Relaxed structures from a DFT study of the hcp Ru(0001) / 4 atomic planes of rock-salt TiC(001) / hcp Ru(0001) junction

They can include metastable forms and reference structures, such as a clean host or a free molecule. Learned potentials proposed many of the starting structures, and made any amorphous part.

The stack (C40Ru150Ti40), relaxed in r2SCAN under constraints:
230
Lattice="9.7257 0 0 0.25 9.7209 0 0 0 41" pbc="T T F"
Ru 8.226 0.434 6.5
Ru 1.11 1.082 6.5
Ru 3.72 1.73 6.5
Ru 6.33 2.378 6.5
Ru 8.941 3.026 6.5
Ru 1.825 3.674 6.5
Ru 4.435 4.322 6.5
Ru 7.046 4.97 6.5
Ru 9.656 5.618 6.5
Ru 2.54 6.266 6.5
Ru 5.15 6.914 6.5
Ru 7.761 7.562 6.5
Ru 0.645 8.21 6.5
Ru 3.255 8.858 6.5
Ru 5.865 9.507 6.5
Ru 2.608 0.646 8.634
Ru 5.219 1.294 8.634
Ru 7.829 1.943 8.634
Ru 0.713 2.591 8.634
Ru 3.324 3.239 8.634
Ru 5.934 3.887 8.634
Ru 8.544 4.535 8.634
Ru 1.428 5.183 8.634
Ru 4.039 5.831 8.634
Ru 6.649 6.479 8.634
Ru 9.259 7.127 8.634
Ru 2.143 7.775 8.634
Ru 4.754 8.423 8.634
Ru 7.364 9.071 8.634
Ru 9.974 9.719 8.634
Ru 1.104 1.083 10.747
Ru 3.735 1.736 10.748
Ru 1.831 3.676 10.748
Ru 9.645 5.607 10.749
Ru 2.552 6.272 10.743
Ru 0.637 8.206 10.737
Ru 3.27 8.866 10.746
Ru 8.211 0.435 10.767
Ru 6.327 2.376 10.786
Ru 8.931 3.022 10.766
Ru 4.449 4.329 10.761
Ru 7.038 4.971 10.782
Ru 5.161 6.925 10.78
Ru 7.75 7.563 10.77
Ru 5.865 9.52 10.777
Ru 2.597 0.682 12.842
Ru 0.746 2.588 12.848
Ru 1.452 5.186 12.831
Ru 2.135 7.805 12.828
Ru 0.25 9.701 12.847
Ru 3.331 3.248 12.87
Ru 8.532 4.515 12.914
Ru 4.057 5.841 12.894
Ru 9.256 7.108 12.866
Ru 4.775 8.432 12.933
Ru 5.205 1.305 13.002
Ru 7.818 1.936 12.956
Ru 5.956 3.889 12.955
Ru 6.657 6.481 12.957
Ru 7.35 9.073 12.954
Ru 9.731 5.489 14.913
Ru 2.528 6.359 14.92
Ru 3.209 8.922 14.896
Ru 8.283 0.436 14.973
Ru 9.019 2.945 14.964
Ru 4.41 4.338 14.97
Ru 7.828 7.618 15.029
Ru 0.688 8.075 14.986
Ru 1.081 1.01 15.08
Ru 3.609 1.782 15.062
Ru 1.887 3.785 15.113
Ru 7.124 5.038 15.132
Ru 5.099 6.866 15.068
Ru 6.368 2.393 15.198
Ru 5.835 9.451 15.164
C 2.548 0.511 16.541
C 3.485 3.382 16.616
C 9.296 1.46 16.754
C 0.607 4.391 16.876
C 1.677 7.295 16.943
C 8.479 8.247 17.104
Ti 1.512 2.429 17.213
C 7.42 5.318 17.212
Ti 2.613 5.364 17.236
C 4.619 6.361 17.154
Ti 0.703 9.214 17.238
C 5.655 9.268 17.237
Ti 7.306 0.471 17.327
Ti 4.558 1.431 17.309
C 6.409 2.426 17.25
Ti 8.314 3.441 17.301
Ti 5.533 4.398 17.3
Ti 9.384 6.357 17.272
Ti 6.55 7.289 17.331
Ti 3.725 8.215 17.257
C 1.558 2.423 19.285
Ti 0.635 4.378 19.346
C 2.598 5.338 19.304
C 9.441 6.32 19.344
Ti 1.684 7.302 19.343
C 3.642 8.27 19.338
C 0.767 9.247 19.308
Ti 2.482 0.486 19.414
C 7.355 0.488 19.4
C 4.437 1.461 19.385
Ti 9.316 1.457 19.391
Ti 6.424 2.43 19.38
Ti 3.516 3.395 19.4
C 8.398 3.401 19.374
C 5.48 4.375 19.388
Ti 7.469 5.36 19.377
Ti 4.569 6.316 19.358
C 6.548 7.293 19.41
Ti 8.512 8.266 19.381
Ti 5.62 9.224 19.391
Ti 5.495 4.376 21.442
C 1.678 7.291 21.446
C 2.496 0.488 21.468
Ti 7.342 0.485 21.512
Ti 4.461 1.467 21.456
C 9.304 1.462 21.483
Ti 1.552 2.432 21.477
C 3.54 3.402 21.471
Ti 8.386 3.405 21.466
C 0.621 4.375 21.457
C 7.459 5.337 21.549
Ti 2.607 5.36 21.466
C 4.584 6.313 21.517
Ti 9.44 6.317 21.476
Ti 6.542 7.282 21.514
Ti 3.657 8.267 21.498
C 8.51 8.263 21.513
Ti 0.757 9.224 21.48
C 6.418 2.44 21.571
C 5.628 9.245 21.552
Ti 3.419 3.431 23.548
Ti 0.67 4.391 23.529
Ti 1.676 7.294 23.525
Ti 2.443 0.464 23.557
Ti 9.388 1.421 23.556
C 1.568 2.437 23.607
Ti 6.465 2.434 23.643
C 2.572 5.315 23.619
Ti 7.522 5.369 23.619
Ti 4.5 6.369 23.599
Ti 8.567 8.227 23.585
Ti 5.613 9.22 23.62
C 0.806 9.266 23.645
C 3.607 8.222 23.701
C 9.472 6.336 23.756
C 6.549 7.289 23.915
C 7.369 0.472 23.976
C 8.406 3.403 24.104
C 4.492 1.482 24.239
C 5.429 4.353 24.315
Ru 6.092 1.081 25.744
Ru 1.61 2.472 25.659
Ru 2.394 5.136 25.692
Ru 1.105 9.55 25.727
Ru 4.37 3.085 25.794
Ru 6.898 3.855 25.776
Ru 0.403 6.97 25.83
Ru 3.131 7.722 25.787
Ru 3.568 0.529 25.887
Ru 8.686 1.923 25.894
Ru 9.422 4.432 25.883
Ru 7.543 6.512 25.869
Ru 5.703 8.228 25.937
Ru 8.224 9.099 25.943
Ru 5.021 5.665 25.96
Ru 9.173 0.352 27.944
Ru 2.023 0.978 27.902
Ru 0.162 2.932 27.901
Ru 2.775 3.562 27.855
Ru 0.88 5.514 27.903
Ru 3.455 6.155 27.924
Ru 1.573 8.106 27.9
Ru 4.649 1.619 27.987
Ru 7.233 2.279 28.009
Ru 5.382 4.185 28.014
Ru 7.98 4.887 28.009
Ru 6.095 6.782 28.029
Ru 8.699 7.48 27.991
Ru 4.173 8.746 27.963
Ru 6.778 9.402 28.026
Ru 3.531 0.538 30.096
Ru 6.149 1.191 30.11
Ru 8.775 1.845 30.091
Ru 1.653 2.491 30.072
Ru 4.244 3.131 30.109
Ru 6.876 3.784 30.111
Ru 9.495 4.433 30.09
Ru 2.365 5.068 30.08
Ru 4.96 5.721 30.111
Ru 7.592 6.382 30.12
Ru 0.48 7.025 30.087
Ru 3.069 7.663 30.077
Ru 5.678 8.315 30.114
Ru 8.31 8.981 30.108
Ru 1.191 9.617 30.075
Ru 9.161 0.332 32.224
Ru 2.046 0.981 32.224
Ru 4.656 1.629 32.224
Ru 7.266 2.277 32.224
Ru 0.151 2.925 32.224
Ru 2.761 3.573 32.224
Ru 5.371 4.221 32.224
Ru 7.981 4.869 32.224
Ru 0.866 5.517 32.224
Ru 3.476 6.165 32.224
Ru 6.086 6.813 32.224
Ru 8.696 7.461 32.224
Ru 1.581 8.109 32.224
Ru 4.191 8.757 32.224
Ru 6.801 9.405 32.224
Ru 3.544 0.545 34.358
Ru 6.154 1.193 34.358
Ru 8.765 1.841 34.358
Ru 1.649 2.489 34.358
Ru 4.259 3.137 34.358
Ru 6.869 3.785 34.358
Ru 9.48 4.434 34.358
Ru 2.364 5.082 34.358
Ru 4.974 5.73 34.358
Ru 7.585 6.378 34.358
Ru 0.469 7.026 34.358
Ru 3.079 7.674 34.358
Ru 5.689 8.322 34.358
Ru 8.3 8.97 34.358
Ru 1.184 9.618 34.358

The stack (C40Ru150Ti40), relaxed in r2SCAN under constraints:
230
Lattice="9.7257 0 0 0.25 9.7209 0 0 0 41" pbc="T T F"
Ru 8.226 0.434 6.5
Ru 1.11 1.082 6.5
Ru 3.72 1.73 6.5
Ru 6.33 2.378 6.5
Ru 8.941 3.026 6.5
Ru 1.825 3.674 6.5
Ru 4.435 4.322 6.5
Ru 7.046 4.97 6.5
Ru 9.656 5.618 6.5
Ru 2.54 6.266 6.5
Ru 5.15 6.914 6.5
Ru 7.761 7.562 6.5
Ru 0.645 8.21 6.5
Ru 3.255 8.858 6.5
Ru 5.865 9.507 6.5
Ru 2.608 0.646 8.634
Ru 5.219 1.294 8.634
Ru 7.829 1.943 8.634
Ru 0.713 2.591 8.634
Ru 3.324 3.239 8.634
Ru 5.934 3.887 8.634
Ru 8.544 4.535 8.634
Ru 1.428 5.183 8.634
Ru 4.039 5.831 8.634
Ru 6.649 6.479 8.634
Ru 9.259 7.127 8.634
Ru 2.143 7.775 8.634
Ru 4.754 8.423 8.634
Ru 7.364 9.071 8.634
Ru 9.974 9.719 8.634
Ru 3.727 1.732 10.749
Ru 1.817 3.663 10.749
Ru 4.448 4.329 10.745
Ru 2.534 6.262 10.738
Ru 5.165 6.922 10.747
Ru 3.25 8.859 10.748
Ru 5.881 9.513 10.749
Ru 8.222 0.432 10.785
Ru 1.101 1.078 10.766
Ru 6.344 2.384 10.764
Ru 8.935 3.026 10.782
Ru 7.056 4.981 10.781
Ru 9.647 5.619 10.77
Ru 7.76 7.575 10.778
Ru 0.631 8.211 10.769
Ru 2.645 0.644 12.846
Ru 3.351 3.242 12.834
Ru 4.031 5.861 12.832
Ru 2.148 7.755 12.847
Ru 4.746 8.458 12.843
Ru 5.227 1.304 12.873
Ru 0.704 2.573 12.909
Ru 5.952 3.898 12.897
Ru 1.429 5.163 12.865
Ru 6.669 6.487 12.935
Ru 7.853 1.945 12.955
Ru 8.552 4.537 12.954
Ru 9.245 7.129 12.952
Ru 7.351 9.08 13.003
Ru 9.964 9.711 12.954
Ru 1.903 3.541 14.911
Ru 4.425 4.416 14.932
Ru 5.103 6.979 14.902
Ru 1.19 0.997 14.954
Ru 6.31 2.395 14.973
Ru 9.722 5.672 15.021
Ru 2.583 6.132 14.989
Ru 0.708 8.209 14.973
Ru 3.786 1.841 15.12
Ru 9.022 3.092 15.123
Ru 7 4.921 15.071
Ru 3.232 8.794 15.083
Ru 5.761 9.557 15.063
Ru 8.266 0.451 15.184
Ru 7.729 7.508 15.169
C 5.39 1.437 16.616
C 4.701 8.293 16.55
C 1.727 9.247 16.731
C 2.519 2.45 16.894
C 3.585 5.353 16.955
C 0.661 6.31 17.087
Ti 3.423 0.489 17.226
C 8.31 0.486 17.247
Ti 4.521 3.415 17.248
C 9.324 3.376 17.207
C 6.526 4.42 17.155
Ti 2.618 7.277 17.233
C 7.557 7.333 17.239
Ti 0.495 1.503 17.292
Ti 7.438 2.455 17.307
Ti 1.568 4.416 17.264
Ti 8.454 5.351 17.327
Ti 5.633 6.274 17.262
Ti 9.458 8.26 17.318
Ti 6.708 9.218 17.318
C 3.469 0.486 19.306
Ti 2.543 2.435 19.348
C 4.512 3.399 19.335
C 1.626 4.381 19.327
Ti 3.59 5.363 19.327
C 2.676 7.311 19.303
Ti 8.322 0.496 19.394
Ti 5.43 1.449 19.437
C 0.582 1.464 19.353
C 7.381 2.431 19.394
Ti 9.375 3.411 19.374
Ti 6.48 4.362 19.359
C 8.451 5.351 19.403
Ti 0.697 6.33 19.365
C 5.55 6.333 19.359
Ti 7.523 7.297 19.388
Ti 4.639 8.28 19.426
C 9.512 8.273 19.384
Ti 1.747 9.244 19.398
C 6.588 9.243 19.394
Ti 4.514 3.423 21.427
Ti 5.556 6.313 21.438
Ti 3.465 0.511 21.505
C 8.319 0.493 21.536
Ti 0.57 1.463 21.489
C 5.433 1.474 21.529
C 2.564 2.442 21.47
Ti 7.402 2.438 21.515
C 9.363 3.409 21.509
Ti 1.622 4.377 21.469
Ti 8.447 5.349 21.466
C 3.607 5.351 21.47
C 0.683 6.322 21.479
Ti 2.672 7.297 21.476
C 4.645 8.261 21.506
Ti 9.498 8.264 21.498
C 1.745 9.243 21.46
Ti 6.605 9.231 21.537
C 6.476 4.387 21.559
C 7.519 7.283 21.561
Ti 3.486 5.376 23.545
Ti 0.736 6.335 23.546
Ti 1.741 9.243 23.536
Ti 8.379 0.457 23.599
Ti 5.425 1.458 23.616
Ti 2.506 2.418 23.556
Ti 9.45 3.371 23.57
C 1.633 4.386 23.616
Ti 6.521 4.383 23.639
C 2.637 7.261 23.625
Ti 7.579 7.318 23.63
Ti 4.562 8.32 23.603
C 3.42 0.454 23.711
C 0.62 1.497 23.655
C 9.535 8.285 23.771
C 6.61 9.24 23.908
C 7.427 2.424 23.975
C 8.467 5.347 24.131
C 4.553 3.434 24.25
C 5.492 6.299 24.314
Ru 0.917 1.774 25.738
Ru 6.155 3.027 25.744
Ru 1.675 4.417 25.679
Ru 2.461 7.08 25.696
Ru 4.429 5.032 25.801
Ru 6.959 5.796 25.78
Ru 0.466 8.914 25.84
Ru 3.188 9.666 25.795
Ru 5.512 0.451 25.93
Ru 3.631 2.471 25.89
Ru 8.749 3.869 25.907
Ru 9.482 6.376 25.893
Ru 7.605 8.456 25.877
Ru 8.036 1.324 25.953
Ru 5.086 7.609 25.963
Ru 1.386 0.329 27.909
Ru 2.087 2.922 27.907
Ru 0.225 4.876 27.909
Ru 2.838 5.507 27.86
Ru 0.944 7.459 27.912
Ru 3.52 8.101 27.929
Ru 3.987 0.969 27.967
Ru 6.588 1.625 28.03
Ru 9.236 2.294 27.952
Ru 4.713 3.563 27.99
Ru 7.295 4.223 28.017
Ru 5.444 6.13 28.02
Ru 8.041 6.833 28.017
Ru 6.158 8.727 28.032
Ru 8.761 9.424 27.998
Ru 5.491 0.539 30.118
Ru 8.123 1.204 30.114
Ru 1.005 1.841 30.081
Ru 3.595 2.483 30.099
Ru 6.212 3.135 30.114
Ru 8.838 3.789 30.096
Ru 1.718 4.435 30.078
Ru 4.308 5.075 30.114
Ru 6.939 5.729 30.116
Ru 9.559 6.377 30.094
Ru 2.43 7.013 30.086
Ru 5.024 7.666 30.116
Ru 7.655 8.327 30.125
Ru 0.542 8.969 30.093
Ru 3.133 9.608 30.083
Ru 1.395 0.332 32.229
Ru 4.005 0.98 32.229
Ru 6.616 1.629 32.229
Ru 9.226 2.277 32.229
Ru 2.11 2.925 32.229
Ru 4.721 3.573 32.229
Ru 7.331 4.221 32.229
Ru 0.215 4.869 32.229
Ru 2.825 5.517 32.229
Ru 5.436 6.165 32.229
Ru 8.046 6.813 32.229
Ru 0.93 7.461 32.229
Ru 3.54 8.109 32.229
Ru 6.151 8.757 32.229
Ru 8.761 9.405 32.229
Ru 5.504 0.545 34.363
Ru 8.114 1.193 34.363
Ru 0.999 1.841 34.363
Ru 3.609 2.489 34.363
Ru 6.219 3.137 34.363
Ru 8.829 3.785 34.363
Ru 1.714 4.434 34.363
Ru 4.324 5.082 34.363
Ru 6.934 5.73 34.363
Ru 9.544 6.378 34.363
Ru 2.429 7.026 34.363
Ru 5.039 7.674 34.363
Ru 7.649 8.322 34.363
Ru 0.533 8.97 34.363
Ru 3.144 9.618 34.363

The stack (C40Ru150Ti40), relaxed in r2SCAN under constraints:
230
Lattice="9.7257 0 0 0.25 9.7209 0 0 0 41" pbc="T T F"
Ru 8.226 0.434 6.5
Ru 1.11 1.082 6.5
Ru 3.72 1.73 6.5
Ru 6.33 2.378 6.5
Ru 8.941 3.026 6.5
Ru 1.825 3.674 6.5
Ru 4.435 4.322 6.5
Ru 7.046 4.97 6.5
Ru 9.656 5.618 6.5
Ru 2.54 6.266 6.5
Ru 5.15 6.914 6.5
Ru 7.761 7.562 6.5
Ru 0.645 8.21 6.5
Ru 3.255 8.858 6.5
Ru 5.865 9.507 6.5
Ru 2.608 0.646 8.634
Ru 5.219 1.294 8.634
Ru 7.829 1.943 8.634
Ru 0.713 2.591 8.634
Ru 3.324 3.239 8.634
Ru 5.934 3.887 8.634
Ru 8.544 4.535 8.634
Ru 1.428 5.183 8.634
Ru 4.039 5.831 8.634
Ru 6.649 6.479 8.634
Ru 9.259 7.127 8.634
Ru 2.143 7.775 8.634
Ru 4.754 8.423 8.634
Ru 7.364 9.071 8.634
Ru 9.974 9.719 8.634
Ru 1.115 1.084 10.749
Ru 1.837 3.681 10.744
Ru 9.649 5.614 10.739
Ru 2.554 6.274 10.748
Ru 0.639 8.212 10.747
Ru 3.27 8.865 10.749
Ru 8.216 0.43 10.768
Ru 3.734 1.736 10.762
Ru 6.325 2.378 10.784
Ru 8.931 3.016 10.751
Ru 4.446 4.332 10.78
Ru 7.036 4.972 10.772
Ru 5.15 6.928 10.778
Ru 7.747 7.564 10.769
Ru 5.863 9.505 10.785
Ru 0.739 2.595 12.834
Ru 1.421 5.213 12.832
Ru 9.263 7.108 12.849
Ru 2.129 7.811 12.843
Ru 0.281 9.716 12.85
Ru 2.615 0.657 12.869
Ru 7.822 1.923 12.916
Ru 3.34 3.25 12.892
Ru 8.544 4.517 12.869
Ru 4.059 5.84 12.93
Ru 5.241 1.297 12.954
Ru 5.944 3.891 12.954
Ru 6.639 6.483 12.956
Ru 4.74 8.435 13.001
Ru 7.357 9.065 12.958
Ru 9.018 2.897 14.917
Ru 1.816 3.768 14.929
Ru 2.495 6.333 14.895
Ru 8.304 0.356 14.963
Ru 3.697 1.749 14.968
Ru 7.114 5.025 15.028
Ru 9.7 5.482 14.997
Ru 7.822 7.564 14.977
Ru 1.169 1.189 15.118
Ru 6.413 2.445 15.124
Ru 4.388 4.275 15.057
Ru 0.618 8.14 15.089
Ru 3.145 8.91 15.058
Ru 5.12 6.858 15.155
Ru 5.906 9.522 15.184
C 2.764 0.787 16.589
C 2.078 7.638 16.555
C 8.83 8.592 16.791
C 9.615 1.798 16.893
C 0.957 4.699 16.96
C 3.899 3.763 17.143
C 7.765 5.652 17.1
C 6.705 2.723 17.212
Ti 1.889 2.766 17.246
Ti 9.715 6.627 17.248
C 4.936 6.676 17.227
Ti 1.039 9.558 17.23
C 5.94 9.555 17.244
Ti 7.604 0.848 17.31
Ti 4.822 1.807 17.294
Ti 8.671 3.761 17.282
Ti 5.835 4.694 17.325
Ti 3.005 5.616 17.252
Ti 6.845 7.604 17.324
Ti 4.091 8.558 17.299
C 1.877 2.743 19.319
Ti 0.966 4.7 19.345
C 2.919 5.676 19.327
C 9.771 6.649 19.338
C 1.086 9.555 19.324
Ti 2.796 0.8 19.427
C 7.684 0.813 19.381
C 4.758 1.778 19.368
Ti 9.64 1.786 19.365
Ti 6.754 2.763 19.387
Ti 3.851 3.711 19.361
C 8.725 3.727 19.364
C 5.832 4.698 19.394
Ti 7.8 5.67 19.373
Ti 4.898 6.635 19.377
Ti 2.013 7.615 19.403
C 6.89 7.617 19.394
C 3.959 8.593 19.355
Ti 8.847 8.594 19.384
Ti 5.948 9.571 19.382
Ti 9.766 6.641 21.433
Ti 1.067 9.551 21.446
C 2.782 0.808 21.479
Ti 7.674 0.813 21.51
Ti 4.78 1.794 21.494
C 9.636 1.777 21.521
Ti 1.873 2.748 21.494
C 6.757 2.755 21.528
C 3.855 3.728 21.474
Ti 8.725 3.735 21.502
C 0.95 4.704 21.499
Ti 5.828 4.704 21.492
Ti 2.925 5.655 21.476
C 7.806 5.68 21.543
C 4.919 6.645 21.496
C 1.987 7.615 21.474
Ti 6.882 7.619 21.465
Ti 3.982 8.586 21.495
C 8.845 8.581 21.538
C 5.965 9.557 21.52
Ti 3.856 3.724 23.541
Ti 2.834 0.833 23.565
Ti 9.65 1.792 23.606
Ti 6.704 2.79 23.594
Ti 1.03 4.649 23.592
Ti 7.754 5.65 23.619
C 2.956 5.702 23.627
Ti 4.859 6.629 23.553
Ti 2.104 7.589 23.551
C 3.963 8.579 23.625
Ti 8.805 8.581 23.627
Ti 5.876 9.602 23.578
C 4.727 1.752 23.666
C 1.924 2.797 23.7
C 5.796 4.685 23.791
C 8.716 3.725 23.909
C 7.649 0.828 23.96
C 6.853 7.62 24.136
C 1.037 9.532 24.22
C 9.819 6.659 24.302
Ru 8.898 0.208 25.733
Ru 4.406 1.455 25.749
Ru 3.115 5.871 25.701
Ru 3.903 8.536 25.679
Ru 2.381 3.282 25.79
Ru 5.106 4.029 25.849
Ru 8.344 7.159 25.772
Ru 1.141 7.922 25.797
Ru 1.694 0.754 25.892
Ru 7.011 1.898 25.95
Ru 9.529 2.775 25.937
Ru 7.688 4.493 25.862
Ru 5.821 6.57 25.892
Ru 6.551 9.074 25.919
Ru 0.488 5.341 25.956
Ru 3.236 0.306 27.911
Ru 3.935 2.899 27.911
Ru 2.051 4.849 27.926
Ru 4.63 5.49 27.91
Ru 2.735 7.443 27.862
Ru 5.347 8.071 27.912
Ru 5.814 0.933 27.958
Ru 8.459 1.602 28.027
Ru 1.336 2.258 27.965
Ru 6.539 3.524 27.999
Ru 9.14 4.224 28.026
Ru 7.259 6.117 28.015
Ru 9.857 6.817 28.018
Ru 8.008 8.726 28.018
Ru 0.86 9.386 27.99
Ru 8.838 0.093 30.113
Ru 1.728 0.745 30.099
Ru 4.319 1.387 30.082
Ru 6.927 2.024 30.113
Ru 9.558 2.69 30.116
Ru 2.44 3.341 30.082
Ru 5.031 3.98 30.093
Ru 7.644 4.622 30.123
Ru 0.549 5.282 30.115
Ru 3.144 5.935 30.085
Ru 5.742 6.571 30.094
Ru 8.361 7.22 30.114
Ru 1.265 7.874 30.113
Ru 3.856 8.513 30.078
Ru 6.462 9.159 30.097
Ru 3.213 0.303 32.229
Ru 5.824 0.951 32.229
Ru 8.434 1.599 32.229
Ru 1.318 2.247 32.229
Ru 3.928 2.895 32.229
Ru 6.539 3.543 32.229
Ru 9.149 4.191 32.229
Ru 2.033 4.839 32.229
Ru 4.643 5.487 32.229
Ru 7.254 6.136 32.229
Ru 9.864 6.784 32.229
Ru 2.748 7.432 32.229
Ru 5.359 8.08 32.229
Ru 7.969 8.728 32.229
Ru 0.853 9.376 32.229
Ru 8.83 0.09 34.362
Ru 1.715 0.738 34.362
Ru 4.325 1.386 34.362
Ru 6.935 2.034 34.362
Ru 9.546 2.683 34.362
Ru 2.43 3.331 34.362
Ru 5.04 3.979 34.362
Ru 7.65 4.627 34.362
Ru 0.535 5.275 34.362
Ru 3.145 5.923 34.362
Ru 5.755 6.571 34.362
Ru 8.365 7.219 34.362
Ru 1.25 7.867 34.362
Ru 3.86 8.515 34.362
Ru 6.47 9.163 34.362

The stack (C40Ru149Ti40), relaxed in r2SCAN under constraints:
229
Lattice="9.7257 0 0 0.25 9.7209 0 0 0 41" pbc="T T F"
Ru 8.226 0.434 6.5
Ru 1.11 1.082 6.5
Ru 3.72 1.73 6.5
Ru 6.33 2.378 6.5
Ru 8.941 3.026 6.5
Ru 1.825 3.674 6.5
Ru 4.435 4.322 6.5
Ru 7.046 4.97 6.5
Ru 9.656 5.618 6.5
Ru 2.54 6.266 6.5
Ru 5.15 6.914 6.5
Ru 7.761 7.562 6.5
Ru 0.645 8.21 6.5
Ru 3.255 8.858 6.5
Ru 5.865 9.507 6.5
Ru 2.608 0.646 8.634
Ru 5.219 1.294 8.634
Ru 7.829 1.943 8.634
Ru 0.713 2.591 8.634
Ru 3.324 3.239 8.634
Ru 5.934 3.887 8.634
Ru 8.544 4.535 8.634
Ru 1.428 5.183 8.634
Ru 4.039 5.831 8.634
Ru 6.649 6.479 8.634
Ru 9.259 7.127 8.634
Ru 2.143 7.775 8.634
Ru 4.754 8.423 8.634
Ru 7.364 9.071 8.634
Ru 9.974 9.719 8.634
Ru 1.102 1.076 10.741
Ru 3.729 1.738 10.746
Ru 0.639 8.2 10.744
Ru 3.265 8.861 10.742
Ru 8.22 0.44 10.768
Ru 6.331 2.387 10.78
Ru 8.933 3.035 10.766
Ru 1.814 3.682 10.763
Ru 4.446 4.329 10.751
Ru 7.043 4.968 10.768
Ru 9.646 5.615 10.777
Ru 2.537 6.254 10.762
Ru 5.159 6.919 10.762
Ru 7.751 7.566 10.76
Ru 5.878 9.517 10.771
Ru 2.586 0.657 12.832
Ru 2.173 7.759 12.832
Ru 5.224 1.298 12.929
Ru 7.82 1.968 12.939
Ru 0.722 2.564 12.853
Ru 3.316 3.269 12.851
Ru 8.553 4.576 12.923
Ru 1.393 5.197 12.909
Ru 4.054 5.827 12.867
Ru 9.237 7.087 12.865
Ru 4.775 8.429 12.874
Ru 7.385 9.09 12.938
Ru 9.968 9.702 12.859
Ru 5.923 3.887 12.976
Ru 6.674 6.482 12.952
Ru 3.629 1.783 14.907
Ru 9.055 3.141 14.945
Ru 0.72 7.937 14.898
Ru 3.283 8.917 14.92
Ru 8.309 0.545 15.002
Ru 1.148 0.826 15.026
Ru 4.363 4.345 15.049
Ru 5.105 6.923 14.97
Ru 5.86 9.427 15.03
Ru 6.308 2.313 15.12
Ru 1.809 3.597 15.075
Ru 7.083 4.966 15.136
Ru 2.62 6.314 15.109
Ru 7.853 7.622 15.087
C 3.326 3.044 16.586
C 4.286 5.899 16.641
C 1.416 6.891 16.84
C 2.243 0.067 16.897
C 0.397 3.919 16.87
C 9.051 1.023 17.049
Ti 9.199 5.886 17.092
C 8.241 7.81 17.132
C 5.429 8.861 17.108
Ti 4.29 1.008 17.221
Ti 1.291 2.019 17.219
C 6.207 2.054 17.19
Ti 2.336 4.928 17.206
C 7.229 4.933 17.171
Ti 3.422 7.867 17.214
Ti 0.476 8.856 17.228
Ti 7.109 0.061 17.284
Ti 8.127 2.966 17.273
Ti 5.364 3.943 17.272
Ti 6.356 6.889 17.251
Ti 2.255 0.079 19.306
C 4.214 1.046 19.297
Ti 9.08 1.037 19.332
C 1.34 2.017 19.279
Ti 6.193 2.003 19.339
C 8.175 2.982 19.345
Ti 0.409 3.948 19.308
C 5.262 3.961 19.341
C 2.38 4.922 19.259
Ti 7.26 4.932 19.303
Ti 4.338 5.895 19.348
C 9.225 5.893 19.251
Ti 1.45 6.876 19.293
C 6.31 6.87 19.331
C 3.418 7.837 19.267
Ti 8.298 7.836 19.292
C 0.535 8.815 19.292
Ti 5.393 8.815 19.31
C 7.12 0.064 19.358
Ti 3.304 2.985 19.367
C 2.25 0.065 21.402
Ti 1.327 1.999 21.432
C 3.319 2.985 21.423
C 0.397 3.96 21.429
Ti 5.286 3.966 21.403
Ti 2.37 4.928 21.427
C 4.364 5.899 21.424
Ti 9.208 5.898 21.375
C 1.438 6.868 21.403
Ti 6.322 6.87 21.383
Ti 3.431 7.855 21.421
Ti 0.532 8.808 21.425
Ti 7.115 0.053 21.457
Ti 4.231 1.044 21.45
C 9.081 1.037 21.461
C 6.201 2.021 21.502
Ti 8.166 2.984 21.452
C 7.245 4.937 21.51
C 8.283 7.827 21.489
C 5.408 8.808 21.468
Ti 2.247 0.069 23.477
Ti 9.139 1 23.533
Ti 3.263 2.96 23.508
Ti 0.482 3.918 23.502
Ti 4.24 5.927 23.498
Ti 1.489 6.885 23.48
Ti 5.325 8.864 23.549
C 1.376 2.042 23.595
Ti 6.189 1.994 23.568
C 2.386 4.932 23.557
Ti 7.289 4.929 23.587
C 3.392 7.809 23.571
Ti 8.346 7.861 23.561
C 4.18 0.997 23.656
C 0.567 8.83 23.698
C 7.123 0.059 23.862
C 8.192 2.968 23.928
C 9.226 5.897 24.064
C 5.314 3.976 24.192
C 6.249 6.845 24.266
Ru 2.428 4.962 25.61
Ru 3.211 7.624 25.643
Ru 3.696 0.487 25.74
Ru 1.67 2.317 25.675
Ru 6.91 3.572 25.691
Ru 5.187 5.573 25.744
Ru 7.714 6.345 25.725
Ru 4.388 3.015 25.835
Ru 9.502 4.409 25.842
Ru 0.513 6.917 25.834
Ru 8.357 9 25.818
Ru 1.216 9.456 25.777
Ru 6.266 0.995 25.885
Ru 8.79 1.865 25.894
Ru 5.836 8.153 25.911
Ru 2.137 0.873 27.85
Ru 3.591 6.049 27.805
Ru 9.265 0.246 27.94
Ru 4.739 1.513 27.913
Ru 0.263 2.839 27.893
Ru 2.84 3.466 27.851
Ru 5.465 4.106 27.936
Ru 0.978 5.418 27.851
Ru 1.696 8.002 27.854
Ru 4.271 8.643 27.875
Ru 7.343 2.169 27.975
Ru 8.05 4.766 27.959
Ru 6.198 6.673 27.965
Ru 8.795 7.375 27.959
Ru 6.911 9.27 27.978
Ru 3.634 0.429 30.027
Ru 1.757 2.384 30.024
Ru 4.347 3.026 30.045
Ru 9.591 4.332 30.041
Ru 2.469 4.978 30.021
Ru 0.585 6.92 30.04
Ru 3.181 7.555 30.03
Ru 1.295 9.512 30.037
Ru 6.243 1.082 30.063
Ru 8.876 1.747 30.058
Ru 6.965 3.679 30.059
Ru 5.06 5.618 30.059
Ru 7.692 6.271 30.06
Ru 5.776 8.209 30.06
Ru 8.408 8.869 30.07
Ru 9.262 0.227 32.173
Ru 2.146 0.875 32.173
Ru 4.757 1.523 32.173
Ru 7.367 2.171 32.173
Ru 0.251 2.819 32.173
Ru 2.862 3.467 32.173
Ru 5.472 4.115 32.173
Ru 8.082 4.763 32.173
Ru 0.966 5.412 32.173
Ru 3.577 6.06 32.173
Ru 6.187 6.708 32.173
Ru 8.797 7.356 32.173
Ru 1.681 8.004 32.173
Ru 4.292 8.652 32.173
Ru 6.902 9.3 32.173
Ru 3.645 0.44 34.307
Ru 6.255 1.088 34.307
Ru 8.865 1.736 34.307
Ru 1.75 2.384 34.307
Ru 4.36 3.032 34.307
Ru 6.97 3.68 34.307
Ru 9.58 4.328 34.307
Ru 2.465 4.976 34.307
Ru 5.075 5.624 34.307
Ru 7.685 6.272 34.307
Ru 0.57 6.92 34.307
Ru 3.18 7.568 34.307
Ru 5.79 8.216 34.307
Ru 8.4 8.865 34.307
Ru 1.285 9.513 34.307
